Relaxed structures from a DFT study of these cases:
- MoO2Cl2 adsorbed on a full inhibitor layer of 2,2,6,6-tetramethyl-3,5-heptanedione (enol) (bound by Hthd + OH* → C11H19O2* + H2O; 1.4 per nm²) on amorphous SiO2 with 4.1 OH per nm²
- the reaction O-H* + MoO2Cl2 → O-MoO2Cl* + HCl at a full inhibitor layer of 2,2,6,6-tetramethyl-3,5-heptanedione (enol) (bound by Hthd + OH* → C11H19O2* + H2O; 1.4 per nm²) on amorphous SiO2 with 4.1 OH per nm²
- MoO2Cl2 adsorbed on a full inhibitor layer of 2,2,6,6-tetramethyl-3,5-heptanedione (enol) (bound by Hthd + OH* → C11H19O2* + H2O; 1.4 per nm²), less one molecule per cell, on amorphous SiO2 with 4.1 OH per nm²
- the reaction O-H* + MoO2Cl2 → O-MoO2Cl* + HCl at a full inhibitor layer of 2,2,6,6-tetramethyl-3,5-heptanedione (enol) (bound by Hthd + OH* → C11H19O2* + H2O; 1.4 per nm²), less one molecule per cell, on amorphous SiO2 with 4.1 OH per nm²

They can include metastable forms and reference structures, such as a clean host or a free molecule. Learned potentials proposed many of the starting structures, and made any amorphous part.

A slab (C22Cl2H48MoO64Si29), relaxed in r2SCAN+rVV10 with the first 34 atoms held:
166
Lattice="12.0481 0 0 -0.1842 12.0409 0 0 0 27.5" pbc="T T F"
H 6.495 8.504 6
H 1.397 2.37 6.221
H 5.891 4.253 6.189
H 11.44 11.547 6.235
O 0.269 11.591 6.618
O 0.771 2.226 6.933
O 8.161 3.645 7.092
H 10.633 4.226 7.212
Si 6.606 3.958 7.436
Si 6.571 8.685 7.449
Si 0.771 0.764 7.654
O 7.192 10.182 7.743
H 2.94 4.14 7.884
Si 9.444 3.98 8.027
O 5.941 2.668 8.148
O 7.549 7.546 8.092
O 5.076 8.57 8.086
O 2.237 0.405 8.21
O 6.488 5.182 8.481
O 9.145 0.083 8.704
O 11.695 0.874 8.784
O 9.067 5.368 8.81
O 3.884 10.753 8.875
O 9.703 2.679 8.951
Si 7.654 6.183 8.968
Si 7.948 10.878 9
Si 3.326 0.06 9.347
Si 10.2 1.178 9.301
Si 4.285 9.267 9.312
O 8.806 9.659 9.647
O 2.968 8.441 9.835
O 6.863 11.426 10.101
O 5.329 9.28 10.562
O 2.308 11.819 10.685
Si 2.983 4.295 9.334
O 2.997 5.892 9.476
O 4.474 1.16 9.66
Si 5.348 2.521 9.654
O 4.348 3.734 9.99
O 1.759 3.614 10.158
O 7.337 6.447 10.535
Si 2.848 7.026 10.583
O 6.54 2.661 10.749
O 10.324 1.072 10.896
Si 9.189 9.496 11.224
O 1.413 6.797 11.312
O 10.68 10.02 11.48
O 4.131 7.041 11.591
O 9.059 3.172 11.749
O 11.738 3.209 11.652
Si 1.301 3.307 11.688
Si 7.093 11.513 11.713
O 9.008 7.985 11.757
Si 4.983 8.4 11.922
Si 10.435 2.294 11.969
Si 7.604 2.489 11.953
Si 7.684 7.077 11.979
Si 2.011 0.306 12.121
O 7.893 0.907 12.079
O 8.173 10.394 12.095
O 2.022 1.935 12.205
O 0.321 11.857 12.317
O 6.412 7.947 12.525
O 1.733 4.572 12.651
O 5.84 11.352 12.734
Si 1.209 6.112 12.773
Si 11.445 10.627 12.765
O 4.023 9.258 12.899
O 7.99 5.954 13.094
O 2.743 11.614 13.241
O 0.324 9.384 13.259
O 10.612 1.681 13.416
O 7.035 2.926 13.417
O 11.759 6.091 13.411
O 1.966 7.191 13.749
O 10.438 11.219 13.884
Si 3.387 10.307 13.953
Si 1.171 8.512 14.321
H 5.199 5.74 14.441
Si 5.927 11.435 14.384
Si 10.218 0.61 14.623
O 9.194 4.209 14.596
Si 8.586 5.709 14.572
O 8.703 1.214 14.845
Si 7.344 2.05 14.751
O 6.147 0.944 14.87
H 2.409 1.226 14.86
Si 11.319 6.525 14.928
O 9.726 6.816 14.918
O 2.3 9.522 14.889
O 7.141 10.546 14.93
O 4.541 10.823 14.942
H 1.305 2.606 15.026
H 3.624 5.838 15.231
H 5.838 8.052 15.225
H 9.846 4.027 15.282
C 4.668 5.558 15.376
O 0.083 7.885 15.358
H 7.926 10.911 15.365
C 2.044 1.993 15.542
O 11.448 1.258 15.605
H 4.707 4.49 15.596
O 7.357 5.932 15.611
H 2.886 2.623 15.819
H 4.21 8.18 15.916
O 11.66 5.318 15.959
O 7.147 2.921 16.132
C 5.239 7.88 16.12
O 9.538 11.504 16.094
H 8.988 8.732 16.322
C 0.182 0.626 16.438
C 5.249 6.396 16.529
H 11.088 5.269 16.743
C 6.698 6.009 16.748
C 1.444 1.361 16.805
H 2.469 11.582 16.847
H 5.626 8.519 16.917
C 10.375 10.993 16.908
C 11.694 11.457 16.991
H 7.84 9.797 17.139
O 4.559 2.716 17.317
H 0.382 3.195 17.311
C 8.717 9.168 17.285
C 2.439 0.412 17.471
O 9.374 4.988 17.484
H 3.349 6.438 17.521
H 11.497 8.56 17.459
H 3.371 0.941 17.638
Mo 6.158 2.256 17.577
H 0.335 10.97 17.654
C 1.061 2.487 17.786
H 9.55 3.326 17.845
C 4.386 6.21 17.777
C 9.875 9.957 17.894
Cl 6.155 0.036 18.046
C 7.249 5.849 17.993
H 8.429 8.358 17.953
H 1.972 3.018 18.068
H 4.42 5.183 18.147
Cl 9.554 2.041 18.154
C 8.582 5.463 18.335
C 11.007 9.015 18.318
H 2.08 0.068 18.444
H 4.678 6.889 18.582
H 0.589 2.088 18.686
H 6.58 6.031 18.819
H 10.592 8.223 18.936
H 11.76 9.522 18.924
H 8.566 11.412 18.866
O 6.58 3.055 18.99
C 9.379 10.736 19.129
H 11.072 6.187 19.208
H 10.897 4.468 19.557
H 10.187 11.317 19.581
C 9.047 5.594 19.8
C 10.572 5.466 19.857
H 8.951 7.788 19.853
H 9.005 10.03 19.875
H 8.7 3.488 20.315
C 8.597 6.927 20.414
H 7.511 6.997 20.485
C 8.438 4.481 20.673
H 7.352 4.551 20.715
H 10.911 5.636 20.88
H 8.997 6.999 21.428
H 8.831 4.601 21.685

A slab (C22ClH47MoO64Si29), relaxed in r2SCAN+rVV10 with the first 34 atoms held:
164
Lattice="12.0481 0 0 -0.1842 12.0409 0 0 0 27.5" pbc="T T F"
H 6.495 8.504 6
H 1.397 2.37 6.221
H 5.891 4.253 6.189
H 11.44 11.547 6.235
O 0.269 11.591 6.618
O 0.771 2.226 6.933
O 8.161 3.645 7.092
H 10.633 4.226 7.212
Si 6.606 3.958 7.436
Si 6.571 8.685 7.449
Si 0.771 0.764 7.654
O 7.192 10.182 7.743
H 2.94 4.14 7.884
Si 9.444 3.98 8.027
O 5.941 2.668 8.148
O 7.549 7.546 8.092
O 5.076 8.57 8.086
O 2.237 0.405 8.21
O 6.488 5.182 8.481
O 9.145 0.083 8.704
O 11.695 0.874 8.784
O 9.067 5.368 8.81
O 3.884 10.753 8.875
O 9.703 2.679 8.951
Si 7.654 6.183 8.968
Si 7.948 10.878 9
Si 3.326 0.06 9.347
Si 10.2 1.178 9.301
Si 4.285 9.267 9.312
O 8.806 9.659 9.647
O 2.968 8.441 9.835
O 6.863 11.426 10.101
O 5.329 9.28 10.562
O 2.308 11.819 10.685
Si 2.976 4.297 9.336
O 2.984 5.893 9.483
O 4.472 1.161 9.66
Si 5.344 2.523 9.655
O 4.345 3.737 9.986
O 1.755 3.615 10.163
O 7.328 6.46 10.527
Si 2.845 7.029 10.59
O 6.524 2.656 10.767
O 10.309 1.065 10.894
Si 9.208 9.5 11.218
O 1.414 6.814 11.327
O 10.695 10.025 11.484
O 11.723 3.204 11.637
O 4.137 7.038 11.588
O 9.039 3.164 11.741
Si 1.285 3.311 11.691
O 9.017 7.989 11.746
Si 7.1 11.496 11.71
Si 4.982 8.4 11.921
Si 10.42 2.294 11.958
Si 7.589 2.479 11.968
Si 7.689 7.087 11.966
Si 2.015 0.309 12.127
O 7.868 0.895 12.104
O 8.202 10.402 12.096
O 2.015 1.941 12.209
O 0.323 11.864 12.329
O 6.416 7.95 12.524
O 1.693 4.581 12.657
O 5.86 11.266 12.728
Si 1.183 6.128 12.785
Si 11.451 10.629 12.777
O 4 9.251 12.885
O 8.027 5.947 13.05
O 0.34 9.392 13.257
O 2.748 11.629 13.261
O 10.586 1.667 13.394
O 7.047 2.899 13.449
O 11.727 6.146 13.406
O 1.951 7.186 13.777
O 10.444 11.213 13.909
Si 3.381 10.3 13.952
Si 1.162 8.516 14.338
Si 5.953 11.355 14.373
Si 8.597 5.668 14.527
Si 10.292 0.627 14.64
O 9.216 4.174 14.559
H 4.971 5.704 14.723
O 6.193 0.866 14.814
H 1.995 1.982 14.778
Si 7.364 1.985 14.757
O 8.757 1.2 14.918
O 2.299 9.524 14.899
O 4.56 10.773 14.938
Si 11.315 6.542 14.951
O 9.707 6.776 14.965
O 7.141 10.461 14.987
H 5.919 7.982 15.19
H 8.009 10.816 15.208
H 1.135 3.414 15.365
O 0.051 7.924 15.37
O 11.64 1.291 15.457
H 9.435 3.962 15.481
O 7.308 5.833 15.523
C 1.857 2.643 15.633
C 4.572 5.651 15.736
H 3.548 6.028 15.719
H 2.813 3.126 15.844
H 4.546 4.606 16.048
O 11.77 5.389 15.986
H 4.461 8.345 16.128
O 7.121 2.833 16.155
C 5.473 7.942 16.184
O 9.735 11.596 16.18
H 2.432 0.003 16.344
H 11.064 5.019 16.549
C 0.081 1.196 16.659
C 6.82 5.955 16.742
C 5.405 6.501 16.714
H 6.059 8.585 16.843
C 1.419 1.868 16.873
H 9.196 9.092 16.949
C 2.433 0.741 17.148
H 3.428 1.178 17.205
O 9.475 4.623 17.161
C 10.284 11.615 17.328
H 7.895 10.175 17.441
C 11.518 0.449 17.638
Mo 6.34 2.313 17.762
C 8.785 9.654 17.791
H 0.679 3.652 17.871
C 7.488 5.663 17.903
Cl 5.992 0.093 17.984
O 4.857 3.091 17.965
H 3.713 6.874 17.971
H 2.229 0.225 18.088
C 1.355 2.82 18.076
C 8.811 5.132 18.082
C 4.734 6.506 18.086
H 11.49 9.253 18.095
H 2.352 3.228 18.251
C 9.811 10.622 18.375
H 4.683 5.506 18.519
H 11.962 0.416 18.619
H 11.403 5.857 18.574
H 8.48 8.942 18.561
H 6.941 5.887 18.803
H 5.244 7.174 18.784
H 10.249 7.176 18.778
C 11.023 9.832 18.895
H 1.028 2.317 18.988
H 10.641 3.446 19.012
O 7.311 2.774 19.059
C 10.63 6.259 19.229
H 8.355 12.03 19.203
H 11.78 10.48 19.336
C 9.496 5.241 19.453
C 9.192 11.417 19.538
H 10.688 9.142 19.67
C 10.11 3.893 19.851
H 10.108 0.029 20.015
H 9.344 3.196 20.187
H 11.088 6.512 20.188
H 8.819 10.717 20.29
H 8.213 6.748 20.378
C 8.583 5.739 20.571
H 10.822 4.049 20.665
H 7.731 5.073 20.718
H 9.148 5.768 21.505

A slab (C22Cl2H48MoO64Si29), relaxed in r2SCAN+rVV10 with the first 34 atoms held:
166
Lattice="12.0481 0 0 -0.1842 12.0409 0 0 0 27.5" pbc="T T F"
H 6.495 8.504 6
H 1.397 2.37 6.221
H 5.891 4.253 6.189
H 11.44 11.547 6.235
O 0.269 11.591 6.618
O 0.771 2.226 6.933
O 8.161 3.645 7.092
H 10.633 4.226 7.212
Si 6.606 3.958 7.436
Si 6.571 8.685 7.449
Si 0.771 0.764 7.654
O 7.192 10.182 7.743
H 2.94 4.14 7.884
Si 9.444 3.98 8.027
O 5.941 2.668 8.148
O 7.549 7.546 8.092
O 5.076 8.57 8.086
O 2.237 0.405 8.21
O 6.488 5.182 8.481
O 9.145 0.083 8.704
O 11.695 0.874 8.784
O 9.067 5.368 8.81
O 3.884 10.753 8.875
O 9.703 2.679 8.951
Si 7.654 6.183 8.968
Si 7.948 10.878 9
Si 3.326 0.06 9.347
Si 10.2 1.178 9.301
Si 4.285 9.267 9.312
O 8.806 9.659 9.647
O 2.968 8.441 9.835
O 6.863 11.426 10.101
O 5.329 9.28 10.562
O 2.308 11.819 10.685
Si 3.005 4.305 9.324
O 2.992 5.9 9.46
O 4.467 1.169 9.662
Si 5.351 2.526 9.658
O 4.373 3.758 9.982
O 1.797 3.592 10.133
O 7.342 6.437 10.541
Si 2.839 7.024 10.579
O 6.531 2.664 10.77
O 10.339 1.106 10.903
Si 9.182 9.495 11.231
O 1.399 6.779 11.299
O 11.739 3.304 11.532
O 4.128 7.03 11.579
O 10.648 10.054 11.551
O 9.042 3.202 11.74
Si 1.309 3.318 11.654
Si 7.078 11.506 11.702
O 8.992 7.986 11.755
Si 10.456 2.394 11.89
Si 4.962 8.4 11.916
O 7.894 0.897 12.048
Si 7.599 2.482 11.97
Si 7.662 7.079 11.99
Si 2.011 0.291 12.133
O 8.17 10.397 12.114
O 1.96 1.922 12.193
O 0.334 11.808 12.38
O 6.396 7.967 12.516
O 1.751 4.564 12.63
O 5.822 11.275 12.684
Si 1.21 6.1 12.772
O 3.964 9.248 12.86
Si 11.418 10.62 12.855
O 7.947 5.995 13.147
O 2.769 11.627 13.25
O 10.736 1.865 13.373
O 11.78 6.03 13.448
O 0.202 9.334 13.373
O 7.097 2.871 13.464
O 1.973 7.202 13.71
Si 3.37 10.287 13.951
O 10.434 11.3 13.987
H 5.412 5.553 14.226
H 7.951 10.346 14.344
Si 5.927 11.3 14.343
Si 1.163 8.474 14.36
Si 10.293 0.792 14.486
O 6.142 0.815 14.741
O 8.724 1.045 14.717
Si 7.336 1.874 14.736
Si 8.472 5.969 14.688
H 1.804 1.084 14.842
H 3.78 5.212 14.802
O 9.741 6.975 14.789
Si 11.286 6.521 14.937
O 2.263 9.532 14.875
O 7.142 10.384 14.864
O 4.555 10.713 14.94
O 8.899 4.434 15.04
H 1.035 2.659 15.103
C 4.838 5.169 15.071
H 5.104 4.122 15.231
H 5.221 7.882 15.255
O 0.167 7.772 15.425
C 1.713 1.922 15.533
H 9.731 4.357 15.54
H 2.702 2.377 15.632
O 7.283 6.484 15.662
O 11.179 1.23 15.764
H 3.594 7.485 15.838
O 11.412 5.284 15.983
C 4.655 7.457 16.085
O 7.207 2.68 16.159
H 7.785 3.472 16.167
C 5.065 5.998 16.347
H 10.222 9.202 16.356
C 6.539 6.013 16.688
C 11.913 0.79 16.794
H 10.959 5.457 16.832
C 1.236 1.439 16.903
H 2.125 11.576 16.916
H 4.823 8.082 16.965
H 3.163 5.407 17.139
H 7.826 9.915 17.17
O 9.116 0.037 17.288
O 6.471 0.416 17.44
H 3.261 0.926 17.444
H 0.386 3.379 17.433
C 10.527 9.114 17.401
C 2.271 0.468 17.483
C 4.204 5.42 17.468
H 11.589 9.348 17.467
O 9.339 6.027 17.594
H 4.499 4.397 17.714
H 10.378 8.077 17.702
C 9.891 11.432 17.731
C 11.25 11.928 17.677
C 1.091 2.654 17.84
H 2.065 3.137 17.946
C 7.034 5.707 17.913
Cl 9.467 2.856 17.979
Mo 7.439 1.569 18.2
C 8.207 9.644 18.154
H 8.098 8.567 18.269
C 9.679 10.033 18.289
C 8.405 5.841 18.381
H 4.256 6.026 18.375
H -0.093 11.518 18.385
H 2.065 0.229 18.528
H 6.308 5.387 18.642
H 0.742 2.346 18.827
O 6.341 2.714 18.752
H 7.586 10.142 18.901
H 10.581 6.81 19.715
C 10.178 9.94 19.739
H 10.66 5.05 19.79
H 11.233 10.206 19.824
C 8.643 5.826 19.906
H 10.081 8.912 20.088
Cl 7.996 0.647 20.219
C 10.141 5.928 20.18
H 8.243 7.977 20.169
H 8.638 3.674 20.291
H 7.037 4.408 20.408
H 6.82 6.956 20.353
H 9.602 10.583 20.403
C 7.894 7.018 20.536
C 8.098 4.566 20.595
H 10.315 5.98 21.256
H 8.051 6.991 21.617
H 8.229 4.691 21.673

A slab (C11Cl2H30MoO63Si29), relaxed in r2SCAN+rVV10 with the first 34 atoms held:
136
Lattice="12.0481 0 0 -0.1842 12.0409 0 0 0 27.5" pbc="T T F"
H 6.495 8.504 6
H 1.397 2.37 6.221
H 5.891 4.253 6.189
H 11.44 11.547 6.235
O 0.269 11.591 6.618
O 0.771 2.226 6.933
O 8.161 3.645 7.092
H 10.633 4.226 7.212
Si 6.606 3.958 7.436
Si 6.571 8.685 7.449
Si 0.771 0.764 7.654
O 7.192 10.182 7.743
H 2.94 4.14 7.884
Si 9.444 3.98 8.027
O 5.941 2.668 8.148
O 7.549 7.546 8.092
O 5.076 8.57 8.086
O 2.237 0.405 8.21
O 6.488 5.182 8.481
O 9.145 0.083 8.704
O 11.695 0.874 8.784
O 9.067 5.368 8.81
O 3.884 10.753 8.875
O 9.703 2.679 8.951
Si 7.654 6.183 8.968
Si 7.948 10.878 9
Si 3.326 0.06 9.347
Si 10.2 1.178 9.301
Si 4.285 9.267 9.312
O 8.806 9.659 9.647
O 2.968 8.441 9.835
O 6.863 11.426 10.101
O 5.329 9.28 10.562
O 2.308 11.819 10.685
Si 2.992 4.288 9.339
O 2.997 5.885 9.47
O 4.475 1.161 9.663
Si 5.361 2.517 9.664
O 4.364 3.736 9.99
O 1.782 3.6 10.182
O 7.322 6.422 10.536
Si 2.853 7.021 10.576
O 6.544 2.648 10.78
O 10.314 1.042 10.898
Si 9.216 9.488 11.213
O 1.416 6.79 11.3
O 10.708 9.994 11.494
O 11.734 3.164 11.637
O 4.142 7.03 11.575
Si 1.293 3.286 11.7
O 9.012 7.971 11.707
Si 7.104 11.48 11.712
O 9.071 3.139 11.788
Si 4.966 8.404 11.911
Si 10.441 2.248 11.985
Si 7.609 2.461 11.989
Si 7.664 7.103 11.953
Si 2.026 0.285 12.139
O 7.881 0.876 12.101
O 8.212 10.389 12.092
O 2.012 1.919 12.243
O 0.345 11.811 12.348
O 6.417 8.014 12.484
O 1.66 4.564 12.674
O 5.865 11.254 12.736
Si 1.172 6.121 12.759
Si 11.458 10.587 12.797
O 3.974 9.237 12.872
O 7.938 6.075 13.169
O 0.311 9.331 13.304
O 2.772 11.607 13.258
O 10.638 1.652 13.44
O 11.699 6.166 13.353
O 7.104 2.877 13.48
O 1.965 7.152 13.749
O 10.453 11.186 13.917
Si 3.386 10.277 13.961
Si 1.192 8.468 14.353
Si 5.958 11.328 14.383
Si 10.274 0.579 14.667
Si 8.208 6.535 14.711
Si 7.352 1.948 14.8
Si 11.168 6.659 14.824
O 9.677 7.247 14.753
O 6.201 0.822 14.859
O 8.756 1.172 14.906
O 2.306 9.497 14.904
O 7.169 10.398 14.916
O 4.575 10.722 14.942
H 2.169 1.172 15.121
H 7.049 8.441 15.076
O 7.084 7.501 15.319
O 0.126 7.815 15.4
H 7.931 10.763 15.395
O 11.549 1.205 15.602
H 0.868 3.225 15.658
O 8.275 5.198 15.655
H 7.457 3.871 15.926
H 11.744 4.742 15.928
O 11.047 5.401 15.854
H 9.175 5.005 15.974
O 7.156 2.932 16.095
C 2.414 1.045 16.175
O 9.598 11.451 16.157
H 3.361 1.554 16.37
H 2.366 12.023 16.381
C 1.14 3.127 16.713
H 8.713 8.991 16.709
C 0.037 0.89 16.761
H 2.083 3.651 16.876
C 1.314 1.644 17.069
C 10.213 11.249 17.249
H 0.378 3.583 17.352
H 11.153 8.723 17.496
H 7.644 10.152 17.519
C 11.376 11.975 17.583
O 7.217 0.681 17.666
C 8.484 9.473 17.659
Cl 9.476 3.104 17.954
C 9.704 10.194 18.215
Mo 7.375 2.22 18.324
Cl 5.395 3.359 18.442
H 8.174 8.695 18.358
C 10.834 9.17 18.438
C 1.722 1.521 18.536
H 11.859 11.773 18.523
H 2.611 2.128 18.708
H 1.976 0.494 18.8
H 11.706 9.613 18.92
H 10.459 8.376 19.086
H 0.933 1.873 19.204
H 8.518 11.565 19.434
C 9.345 10.864 19.553
O 7.585 1.932 19.966
H 10.19 11.395 19.992
H 9.032 10.089 20.256

A slab (C11Cl2H30MoO63Si29), relaxed in r2SCAN+rVV10 with the first 34 atoms held:
136
Lattice="12.0481 0 0 -0.1842 12.0409 0 0 0 27.5" pbc="T T F"
H 6.495 8.504 6
H 1.397 2.37 6.221
H 5.891 4.253 6.189
H 11.44 11.547 6.235
O 0.269 11.591 6.618
O 0.771 2.226 6.933
O 8.161 3.645 7.092
H 10.633 4.226 7.212
Si 6.606 3.958 7.436
Si 6.571 8.685 7.449
Si 0.771 0.764 7.654
O 7.192 10.182 7.743
H 2.94 4.14 7.884
Si 9.444 3.98 8.027
O 5.941 2.668 8.148
O 7.549 7.546 8.092
O 5.076 8.57 8.086
O 2.237 0.405 8.21
O 6.488 5.182 8.481
O 9.145 0.083 8.704
O 11.695 0.874 8.784
O 9.067 5.368 8.81
O 3.884 10.753 8.875
O 9.703 2.679 8.951
Si 7.654 6.183 8.968
Si 7.948 10.878 9
Si 3.326 0.06 9.347
Si 10.2 1.178 9.301
Si 4.285 9.267 9.312
O 8.806 9.659 9.647
O 2.968 8.441 9.835
O 6.863 11.426 10.101
O 5.329 9.28 10.562
O 2.308 11.819 10.685
Si 2.988 4.29 9.335
O 3.005 5.887 9.463
O 4.476 1.159 9.662
Si 5.356 2.518 9.661
O 4.355 3.732 9.991
O 1.769 3.611 10.171
O 7.325 6.427 10.537
Si 2.856 7.02 10.572
O 6.537 2.656 10.776
O 10.307 1.043 10.898
Si 9.217 9.494 11.214
O 1.415 6.786 11.285
O 10.708 10.001 11.501
O 11.731 3.163 11.641
O 4.141 7.03 11.576
Si 1.29 3.289 11.692
O 9.009 7.979 11.716
Si 7.101 11.481 11.713
O 9.062 3.145 11.772
Si 4.963 8.406 11.912
Si 10.431 2.254 11.98
Si 7.601 2.471 11.984
Si 7.664 7.106 11.956
Si 2.023 0.289 12.137
O 7.857 0.883 12.11
O 8.219 10.401 12.092
O 2.016 1.923 12.222
O 0.341 11.82 12.35
O 6.413 8.012 12.49
O 1.665 4.564 12.665
Si 1.175 6.121 12.746
O 5.864 11.228 12.731
Si 11.452 10.6 12.806
O 3.963 9.241 12.865
O 7.945 6.072 13.166
O 11.702 6.156 13.339
O 0.297 9.341 13.321
O 2.76 11.614 13.27
O 10.6 1.668 13.441
O 7.103 2.902 13.474
O 1.961 7.159 13.733
O 10.453 11.209 13.925
Si 3.377 10.275 13.961
Si 1.186 8.467 14.354
Si 5.948 11.324 14.377
Si 10.252 0.6 14.679
Si 8.22 6.497 14.716
O 6.171 0.831 14.809
Si 7.324 1.949 14.78
Si 11.193 6.619 14.827
O 9.694 7.189 14.788
O 8.729 1.188 14.918
O 2.302 9.492 14.905
O 7.171 10.417 14.927
O 4.567 10.718 14.941
H 2.489 1.456 14.972
H 1.318 2.771 15.081
H 7.064 8.403 15.089
O 7.107 7.467 15.338
O 0.134 7.791 15.4
H 7.898 10.8 15.442
O 11.515 1.275 15.611
C 2.06 2.202 15.642
O 8.273 5.139 15.632
H 11.829 4.69 15.85
O 11.123 5.342 15.84
H 2.864 2.874 15.948
H 7.433 3.85 15.95
H 9.149 4.952 16.011
O 7.083 2.92 16.088
O 9.625 11.521 16.173
C 0.235 0.722 16.52
H 8.69 8.968 16.765
C 1.456 1.543 16.887
H 2.658 11.901 16.964
C 10.43 11.103 17.067
C 11.742 11.606 17.167
H 0.146 3.221 17.404
H 11.164 8.472 17.514
C 2.532 0.706 17.581
O 6.795 0.7 17.611
H 7.802 10.278 17.57
C 8.581 9.526 17.695
H 3.408 1.332 17.755
C 0.95 2.634 17.853
H 0.358 11.198 17.909
Cl 9.205 3.18 18.068
H 1.777 3.3 18.106
C 9.905 10.148 18.124
Mo 7.061 2.241 18.241
O 5.608 3.092 18.3
C 10.923 9.037 18.414
H 8.247 8.827 18.463
H 2.201 0.33 18.55
H 0.559 2.197 18.773
H 11.852 9.419 18.837
H 10.489 8.353 19.145
H 8.971 11.796 19.215
C 9.686 10.993 19.396
H 10.618 11.431 19.755
H 9.28 10.351 20.181
Cl 7.382 1.792 20.452

A slab (C11H30O61Si29), relaxed in r2SCAN+rVV10 with the first 34 atoms held:
131
Lattice="12.0481 0 0 -0.1842 12.0409 0 0 0 27.5" pbc="T T F"
H 6.495 8.504 6
H 1.397 2.37 6.221
H 5.891 4.253 6.189
H 11.44 11.547 6.235
O 0.269 11.591 6.618
O 0.771 2.226 6.933
O 8.161 3.645 7.092
H 10.633 4.226 7.212
Si 6.606 3.958 7.436
Si 6.571 8.685 7.449
Si 0.771 0.764 7.654
O 7.192 10.182 7.743
H 2.94 4.14 7.884
Si 9.444 3.98 8.027
O 5.941 2.668 8.148
O 7.549 7.546 8.092
O 5.076 8.57 8.086
O 2.237 0.405 8.21
O 6.488 5.182 8.481
O 9.145 0.083 8.704
O 11.695 0.874 8.784
O 9.067 5.368 8.81
O 3.884 10.753 8.875
O 9.703 2.679 8.951
Si 7.654 6.183 8.968
Si 7.948 10.878 9
Si 3.326 0.06 9.347
Si 10.2 1.178 9.301
Si 4.285 9.267 9.312
O 8.806 9.659 9.647
O 2.968 8.441 9.835
O 6.863 11.426 10.101
O 5.329 9.28 10.562
O 2.308 11.819 10.685
Si 2.996 4.287 9.338
O 2.997 5.885 9.467
O 4.473 1.161 9.662
Si 5.364 2.515 9.667
O 4.367 3.736 9.99
O 1.784 3.604 10.182
O 7.326 6.42 10.538
Si 2.854 7.02 10.574
O 6.538 2.632 10.792
O 10.32 1.054 10.898
Si 9.211 9.486 11.213
O 1.416 6.792 11.298
O 10.699 10.004 11.497
O 11.726 3.185 11.628
O 4.143 7.026 11.573
Si 1.286 3.293 11.698
O 9.016 7.967 11.706
Si 7.106 11.482 11.712
O 9.054 3.145 11.798
Si 4.97 8.399 11.908
Si 10.433 2.268 11.976
Si 7.598 2.449 12.012
Si 7.67 7.097 11.957
Si 2.026 0.288 12.137
O 7.906 0.867 12.094
O 8.199 10.376 12.093
O 2 1.922 12.241
O 0.347 11.811 12.357
O 6.419 8.007 12.484
O 1.654 4.568 12.677
O 5.864 11.272 12.735
Si 1.17 6.127 12.758
Si 11.447 10.597 12.799
O 3.975 9.233 12.865
O 7.949 6.076 13.176
O 0.29 9.338 13.315
O 2.782 11.611 13.251
O 10.646 1.676 13.432
O 11.698 6.176 13.356
O 7.078 2.842 13.495
O 1.961 7.162 13.747
O 10.438 11.208 13.912
Si 3.392 10.277 13.95
Si 1.188 8.478 14.352
Si 5.968 11.318 14.382
Si 10.261 0.61 14.648
Si 8.216 6.526 14.723
Si 11.17 6.673 14.827
O 9.681 7.259 14.759
O 6.232 0.783 14.915
O 8.761 1.202 14.921
Si 7.331 1.973 14.868
O 2.304 9.507 14.895
O 7.161 10.351 14.903
O 4.582 10.707 14.936
H 2.086 1.241 15.007
H 7.037 8.422 15.06
O 7.089 7.491 15.331
H 7.968 10.711 15.302
O 0.131 7.825 15.41
O 11.537 1.219 15.599
H 0.843 3.247 15.679
O 8.303 5.204 15.674
H 11.781 4.761 15.899
H 9.215 4.995 15.934
O 11.071 5.408 15.858
C 2.393 1.073 16.037
H 7.386 3.815 16.07
H 2.546 0.004 16.192
H 3.348 1.579 16.196
O 7.08 2.892 16.157
O 9.595 11.449 16.161
C 0.052 0.877 16.734
C 1.137 3.118 16.724
H 8.729 8.967 16.739
H 2.076 3.651 16.885
C 1.341 1.625 17.013
C 10.225 11.241 17.236
H 0.38 3.543 17.39
H 7.65 10.159 17.475
H 11.141 8.697 17.621
C 11.406 11.952 17.555
C 8.484 9.484 17.666
C 9.695 10.217 18.226
C 1.83 1.44 18.447
H 8.15 8.733 18.384
C 10.804 9.195 18.531
H -0.139 11.734 18.48
H 2.742 2.023 18.587
H 2.077 0.398 18.656
H 11.67 9.651 19.012
H 1.091 1.779 19.176
H 10.405 8.438 19.209
H 8.531 11.712 19.31
C 9.3 10.964 19.512
H 10.153 11.464 19.974
H 8.897 10.245 20.229
